Relaxed surfaces of CV2S2Sn (P-3m1)

Miller indices refer to the conventional cell with roughly a = 3.1 Å, c = 10.6 Å. A slab's termination, or an adsorbate's site, needn't be the most stable one. Unless it was free, the lattice is the bulk crystal's, which may come from another functional.

A (0001) slab (1 C, 2 S, 1 Sn and 2 V atoms), relaxed in r2SCAN with the first 3 atoms held:
6
Lattice="3.0999 0 0 -1.55 2.6846 0 0 0 22.7044" pbc="T T F"
C 0 0 9.933
V 0 1.79 11.065
S 0 0 12.585
S 0 0 7.266
V 1.55 0.895 8.813
Sn 0 0 15.264

A (10-11) slab (8 C, 16 S, 8 Sn and 16 V atoms, net moment 2.9 μB), relaxed in r2SCAN:
48
Lattice="6.1998 0 0 1.55 11.3067 0 0 0 24.9913" pbc="T T F"
S 4.645 11.286 7.193
S 6.203 2.452 7.572
C 1.539 11.008 7.76
Sn 6.202 4.942 8.188
Sn 3.112 5.523 8.306
V 1.396 0.709 8.514
V 4.796 0.719 8.507
S 3.112 8.033 8.975
S 6.177 8.04 9.043
V 4.675 9.785 8.996
V 1.525 9.732 9.088
C 3.103 10.649 10.037
C 6.198 10.681 10.05
S 1.569 2.013 10.44
S 4.629 2.02 10.442
Sn 1.539 4.697 11.02
Sn 4.642 4.712 11.006
V 3.094 0.295 11.078
V 6.203 0.344 11.07
V 3.096 9.126 11.381
V 6.2 9.127 11.372
S 1.548 7.416 11.794
S 4.648 7.414 11.805
C 1.554 10.018 12.515
C 4.646 10.046 12.476
S 3.102 1.341 13.197
S 6.201 1.343 13.186
V 3.104 10.937 13.61
V 6.2 10.937 13.619
V 4.646 8.413 13.921
V 1.556 8.462 13.913
Sn 6.208 4.045 13.985
Sn 3.11 4.06 13.971
S 6.221 6.738 14.549
S 3.081 6.744 14.551
C 6.201 9.382 14.941
C 3.097 9.415 14.954
S 4.673 0.717 15.948
V 4.674 10.332 15.904
S 1.538 0.724 16.017
V 1.525 10.278 15.995
V 3.254 8.048 16.478
V 6.054 8.038 16.484
Sn 1.538 3.234 16.685
Sn 4.648 3.815 16.804
C 4.661 9.056 17.231
S 4.646 6.305 17.42
S 1.555 8.778 17.798

A (10-13) slab (10 C, 20 S, 10 Sn and 20 V atoms, net moment 2.1 μB), relaxed in r2SCAN:
60
Lattice="6.1998 0 0 1.55 13.6198 0 0 0 25.3847" pbc="T T F"
S 4.653 13.61 7.217
C 1.553 13.187 7.628
S 3.116 9.913 7.718
S 6.186 9.915 7.717
Sn 1.547 6.441 8.233
Sn 4.653 6.448 8.221
V 4.649 11.545 8.345
S 6.201 2.214 8.405
V 1.552 11.487 8.387
V 1.395 0.226 8.69
V 4.81 0.225 8.692
C 3.108 12.011 9.617
C 6.193 12.01 9.613
S 1.546 8.342 10.015
S 4.658 8.327 10.016
Sn 6.199 4.172 10.074
V 3.108 10.062 10.203
V 6.197 10.068 10.204
Sn 3.1 4.688 10.402
V 1.547 12.497 10.942
V 4.654 12.455 10.941
S 1.57 0.666 10.99
S 4.631 0.669 10.992
C 4.653 10.432 11.629
C 1.548 10.441 11.657
S 3.098 6.684 12.13
S 6.203 6.683 12.131
V 4.667 8.442 12.395
V 1.535 8.459 12.391
Sn 1.55 2.841 12.692
Sn 4.65 2.841 12.692
V 3.114 10.844 12.994
V 6.183 10.861 12.99
S 1.552 12.618 13.255
S 4.646 12.619 13.253
C 3.102 8.861 13.728
C 6.196 8.87 13.756
S 1.53 5.016 14.395
S 4.669 5.013 14.393
V 3.103 6.805 14.443
V 6.196 6.848 14.444
Sn 6.2 0.994 14.983
V 1.542 9.24 15.182
V 4.653 9.234 15.181
Sn 3.1 1.51 15.311
S 3.104 10.96 15.37
S 6.191 10.975 15.368
C 1.541 7.291 15.767
C 4.657 7.292 15.771
V 1.705 5.457 16.695
V 4.49 5.457 16.693
S 3.098 3.469 16.98
V 3.098 7.815 16.997
V 6.2 7.757 17.04
Sn 3.103 12.861 17.151
Sn 6.197 12.855 17.163
S 1.534 9.389 17.666
S 4.663 9.388 17.668
C 3.097 6.115 17.756
S 6.197 5.692 18.168

A (11-23) slab (8 C, 16 S, 8 Sn and 16 V atoms, net moment 1.5 μB), relaxed in r2SCAN with the first 18 atoms held:
48
Lattice="5.3692 0 0 2.6846 11.9271 0 0 0 25.7063" pbc="T T F"
C 2.685 9.51 10.848
S 5.369 6.463 11.241
V 4.474 10.553 11.29
Sn 2.685 3.244 11.562
V 3.579 7.863 11.834
S 5.369 0.026 11.882
C 5.369 8.906 12.276
S 2.685 5.859 12.669
V 7.159 9.948 12.717
Sn 5.369 2.64 12.989
V 6.264 7.259 13.262
S 5.369 11.349 13.31
C 2.685 8.302 13.703
S 5.369 5.255 14.096
V 4.474 9.344 14.144
Sn 2.685 2.036 14.417
V 3.579 6.655 14.689
S 2.685 10.744 14.737
S 5.352 11.316 6.529
Sn 5.403 5.269 7.11
V 6.342 9.762 7.775
S 5.362 7.667 8.109
C 2.711 10.384 8.201
V 4.303 11.529 8.475
S 5.277 1.174 8.579
Sn 2.728 4.696 8.565
V 3.671 9.02 9.186
C 5.396 10.062 9.513
Sn 5.409 3.464 9.798
S 2.674 7.011 9.752
V 7.133 11.138 9.912
S 2.629 0.678 10.34
V 6.271 8.422 10.411
C 5.378 7.745 15.051
S 2.745 4.603 15.615
V 7.153 8.806 15.577
V 6.293 6.087 16.027
Sn 5.333 1.756 16.198
S 5.376 10.237 16.216
C 2.686 7.117 16.444
V 4.365 8.225 16.77
Sn 2.648 0.691 17.313
S 5.495 4.102 17.331
V 3.808 5.671 17.477
C 5.373 6.88 17.735
S 2.663 9.529 17.872
V 1.775 7.448 18.144
S 2.743 5.924 19.416

A (10-12) slab (10 C, 20 S, 10 Sn and 20 V atoms, net moment 2.7 μB), relaxed in r2SCAN with the first 16 atoms held:
60
Lattice="6.1998 0 0 0 12.2255 0 0 0 26.6192" pbc="T T F"
Sn 0 2.576 12.104
Sn 3.1 2.576 12.104
C 1.55 8.688 12.104
C 4.65 8.688 12.104
V 1.55 6.885 13.214
V 4.65 6.885 13.214
S 1.55 11.072 13.269
S 4.65 11.072 13.269
S 0 5.126 13.351
S 3.1 5.126 13.351
V 0 9.313 13.405
V 3.1 9.313 13.405
Sn 1.55 1.397 14.516
Sn 4.65 1.397 14.516
C 0 7.509 14.516
C 3.1 7.509 14.516
S 1.568 10.975 7.19
Sn 0.339 5.029 7.314
C 4.663 10.642 7.668
S 4.743 1.158 8.044
S 3.105 7.422 8.334
S 0.031 7.412 8.381
V 3.278 11.479 8.607
V 6.069 11.463 8.62
V 1.599 9.146 8.657
V 4.636 9.101 8.707
Sn 4.952 3.409 9.296
Sn 1.987 4.067 9.613
C 0.019 9.798 9.821
C 3.112 9.837 9.835
S 0.033 0.096 10.799
S 3.091 0.114 10.788
V 3.136 8.027 10.797
V 6.196 8.015 10.806
S 1.588 6.286 10.925
S 4.663 6.26 10.92
V 1.553 10.504 11.026
V 4.664 10.548 11.034
V 3.091 5.645 15.584
V 6.184 5.693 15.587
S 3.082 9.936 15.697
S 6.177 9.914 15.708
S 1.513 3.868 15.812
S 4.655 3.861 15.823
V 1.555 8.178 15.825
V 4.611 8.17 15.814
C 1.521 6.363 16.777
C 4.636 6.382 16.8
Sn 5.97 12.168 17.03
Sn 2.752 0.56 17.266
V 3.035 7.077 17.907
V 1.668 4.707 18.002
V 4.465 4.72 17.997
V 0.006 7.042 17.966
S 4.601 8.761 18.239
S 1.51 8.77 18.286
S 3.021 2.79 18.543
C 3.063 5.533 18.946
Sn 4.304 11.151 19.275
S 6.167 5.209 19.428
